Relaxed structures: R-3m CsICl2(01-12) on Fd-3m Si(110)

3 cells of CsICl2(01-12) on 5 of Si(110), with [01-1-1] along [001]; the film is strained by +2.6% and −0.2% in the plane and −1.0% along its normal. The learned potential PET-MAD placed the film on the substrate, for up to three pairs of terminations. DFT then relaxed up to 6 Å on each side of the interface, with the rest of the substrate held and the rest of the film rigid, and the same atoms of each slab alone.

The interface (30 Cl, 15 Cs, 10 H, 15 I and 120 Si atoms), relaxed in r2SCAN+rVV10:
190
Lattice="0 5.431 0 -19.2015 0 0 0 0 57.6" pbc="T T F"
H -19.193 2.223 6.599
H -15.353 2.223 6.599
H -11.513 2.223 6.599
H -7.673 2.223 6.599
H -3.832 2.223 6.599
H -17.27 4.58 6.599
H -13.43 4.58 6.599
H -9.589 4.58 6.599
H -5.749 4.58 6.599
H -1.909 4.58 6.599
Si -17.274 0.02 7.815
Si -13.434 0.02 7.815
Si -9.593 0.02 7.815
Si -5.753 0.02 7.815
Si -1.913 0.02 7.815
Si -19.193 1.355 7.816
Si -15.353 1.355 7.816
Si -11.513 1.355 7.816
Si -7.672 1.355 7.816
Si -3.832 1.355 7.816
Si -19.196 2.723 9.715
Si -15.355 2.723 9.715
Si -11.515 2.723 9.715
Si -7.675 2.723 9.715
Si -3.834 2.723 9.715
Si -17.275 4.077 9.714
Si -13.434 4.077 9.714
Si -9.594 4.077 9.714
Si -5.754 4.077 9.714
Si -1.913 4.077 9.714
Si -17.279 0.004 11.629
Si -13.439 0.004 11.629
Si -9.598 0.004 11.629
Si -5.758 0.004 11.629
Si -1.918 0.004 11.629
Si -19.198 1.359 11.627
Si -15.357 1.359 11.627
Si -11.517 1.359 11.627
Si -7.677 1.359 11.627
Si -3.836 1.359 11.627
Si -15.361 2.716 13.542
Si -11.521 2.716 13.542
Si -7.681 2.716 13.542
Si -3.84 2.716 13.542
Si 0 2.716 13.542
Si -17.281 4.073 13.542
Si -13.441 4.073 13.542
Si -9.601 4.073 13.542
Si -5.76 4.073 13.542
Si -1.92 4.073 13.542
Si -17.281 0 15.462
Si -13.441 0 15.462
Si -9.601 0 15.462
Si -5.76 0 15.462
Si -1.92 0 15.462
Si -15.361 1.358 15.462
Si -11.521 1.358 15.462
Si -7.681 1.358 15.462
Si -3.84 1.358 15.462
Si 0 1.358 15.462
Si -15.361 2.716 17.382
Si -11.521 2.716 17.382
Si -7.681 2.716 17.382
Si -3.84 2.716 17.382
Si 0 2.716 17.382
Si -17.281 4.073 17.382
Si -13.441 4.073 17.382
Si -9.601 4.073 17.382
Si -5.76 4.073 17.382
Si -1.92 4.073 17.382
Si -17.281 0 19.303
Si -13.441 0 19.303
Si -9.601 0 19.303
Si -5.76 0 19.303
Si -1.92 0 19.303
Si -15.361 1.358 19.303
Si -11.521 1.358 19.303
Si -7.681 1.358 19.303
Si -3.84 1.358 19.303
Si 0 1.358 19.303
Si -15.361 2.716 21.223
Si -11.521 2.716 21.223
Si -7.681 2.716 21.223
Si -3.84 2.716 21.223
Si 0 2.716 21.223
Si -17.281 4.073 21.223
Si -13.441 4.073 21.223
Si -9.601 4.073 21.223
Si -5.76 4.073 21.223
Si -1.92 4.073 21.223
Si -17.281 0 23.143
Si -13.441 0 23.143
Si -9.601 0 23.143
Si -5.76 0 23.143
Si -1.92 0 23.143
Si -15.361 1.358 23.143
Si -11.521 1.358 23.143
Si -7.681 1.358 23.143
Si -3.84 1.358 23.143
Si 0 1.358 23.143
Si -11.511 2.733 25.05
Si -17.279 4.033 25.032
Si -13.448 4.052 25.045
Si -15.362 2.683 25.09
Si -7.69 2.726 25.105
Si -3.852 2.709 25.111
Si -0.009 2.7 25.058
Si -9.601 4.102 25.072
Si -5.766 4.089 25.073
Si -1.933 4.059 25.057
Si -13.415 0.061 26.925
Si -17.297 5.366 26.938
Si -9.645 0.04 26.994
Si -5.778 0.067 26.981
Si -19.195 1.31 26.967
Si -15.392 1.301 27.022
Si -11.548 1.438 26.991
Si -1.919 5.412 26.966
Si -7.714 1.397 27.073
Si -3.834 1.375 27.085
Si -13.224 3.741 28.402
Si -17.305 3.936 28.798
Si -9.785 3.992 28.801
Si -1.794 3.975 28.818
Si -5.769 4.077 28.779
Si -19.166 2.551 28.914
Si -15.269 2.756 28.89
Si -3.833 2.827 28.995
Si -7.73 2.868 28.964
Si -11.503 2.44 29.145
Cl -17.364 5.178 30.451
Cl -1.625 5.19 30.489
Cl -10.057 5.033 30.584
I -14.929 1.929 31.204
I -7.809 2.039 31.293
I -3.823 2.158 31.386
Cs -12.288 4.63 33.32
Cs -18.882 4.596 33.447
Cs -5.937 4.716 33.422
Cl -15.542 5.355 33.844
Cl -9.129 4.366 34.388
Cl -2.806 4.158 34.514
Cl -18.714 1.888 35.413
Cl -12.404 1.918 35.373
Cl -5.974 1.927 35.373
Cs -15.569 1.134 37.048
Cs -9.168 1.134 37.048
Cs -2.768 1.134 37.048
I -18.768 3.852 37.05
I -12.368 3.852 37.05
I -5.967 3.852 37.05
Cl -18.783 0.339 38.727
Cl -12.383 0.339 38.727
Cl -5.982 0.339 38.727
Cl -15.557 3.795 39.376
Cl -9.156 3.795 39.376
Cl -2.756 3.795 39.376
I -15.568 0.288 41.06
I -9.168 0.288 41.06
I -2.767 0.288 41.06
Cs -18.769 3.001 41.059
Cs -12.369 3.001 41.059
Cs -5.968 3.001 41.059
Cl -15.583 2.206 42.737
Cl -9.182 2.206 42.737
Cl -2.782 2.206 42.737
Cl -18.757 0.231 43.386
Cl -12.357 0.231 43.386
Cl -5.956 0.231 43.386
I -18.768 2.155 45.07
I -12.368 2.155 45.07
I -5.967 2.155 45.07
Cs -15.569 4.868 45.068
Cs -9.168 4.868 45.068
Cs -2.768 4.868 45.068
Cl -18.773 4.068 46.764
Cl -12.373 4.068 46.764
Cl -5.972 4.068 46.764
Cl -15.57 2.13 47.441
Cl -9.169 2.13 47.441
Cl -2.769 2.13 47.441
Cs -18.768 1.317 49.023
Cs -12.367 1.317 49.023
Cs -5.967 1.317 49.023
I -15.566 4.051 49.195
I -9.165 4.051 49.195
I -2.765 4.051 49.195
Cl -15.569 0.519 50.85
Cl -9.168 0.519 50.85
Cl -2.768 0.519 50.85

The strained slab of R-3m CsICl2(01-12) alone (30 Cl, 15 Cs and 15 I atoms), relaxed in r2SCAN+rVV10:
60
Lattice="0 5.431 0 -19.2015 0 0 0 0 33.6" pbc="T T F"
Cl -15.57 0.018 7.063
Cl -9.167 0.023 7.061
Cl -2.762 0.026 7.061
I -15.57 1.919 8.695
I -9.169 1.922 8.693
I -2.767 1.925 8.693
Cs -18.767 4.64 8.85
Cs -12.368 4.641 8.851
Cs -5.968 4.642 8.851
Cl -15.571 3.86 10.452
Cl -9.171 3.863 10.451
Cl -2.771 3.866 10.451
Cl -18.768 1.9 11.104
Cl -12.367 1.9 11.104
Cl -5.967 1.9 11.104
Cs -15.574 1.109 12.791
Cs -9.174 1.109 12.791
Cs -2.773 1.109 12.791
I -18.774 3.826 12.793
I -12.373 3.826 12.793
I -5.973 3.826 12.793
Cl -18.788 0.314 14.47
Cl -12.388 0.314 14.47
Cl -5.987 0.314 14.47
Cl -15.562 3.769 15.118
Cl -9.162 3.769 15.118
Cl -2.761 3.769 15.118
I -15.573 0.262 16.803
I -9.173 0.262 16.803
I -2.772 0.262 16.803
Cs -18.774 2.976 16.801
Cs -12.374 2.976 16.801
Cs -5.973 2.976 16.801
Cl -15.588 2.181 18.48
Cl -9.188 2.181 18.48
Cl -2.787 2.181 18.48
Cl -18.762 0.205 19.128
Cl -12.362 0.205 19.128
Cl -5.961 0.205 19.128
I -18.774 2.129 20.813
I -12.373 2.129 20.813
I -5.973 2.129 20.813
Cs -15.574 4.843 20.811
Cs -9.174 4.843 20.811
Cs -2.773 4.843 20.811
Cl -18.779 4.043 22.506
Cl -12.378 4.043 22.506
Cl -5.978 4.043 22.506
Cl -15.575 2.104 23.183
Cl -9.175 2.104 23.183
Cl -2.774 2.104 23.183
Cs -18.773 1.292 24.765
Cs -12.372 1.292 24.765
Cs -5.972 1.292 24.765
I -15.571 4.025 24.937
I -9.171 4.025 24.937
I -2.77 4.025 24.937
Cl -15.574 0.494 26.592
Cl -9.173 0.494 26.592
Cl -2.773 0.494 26.592
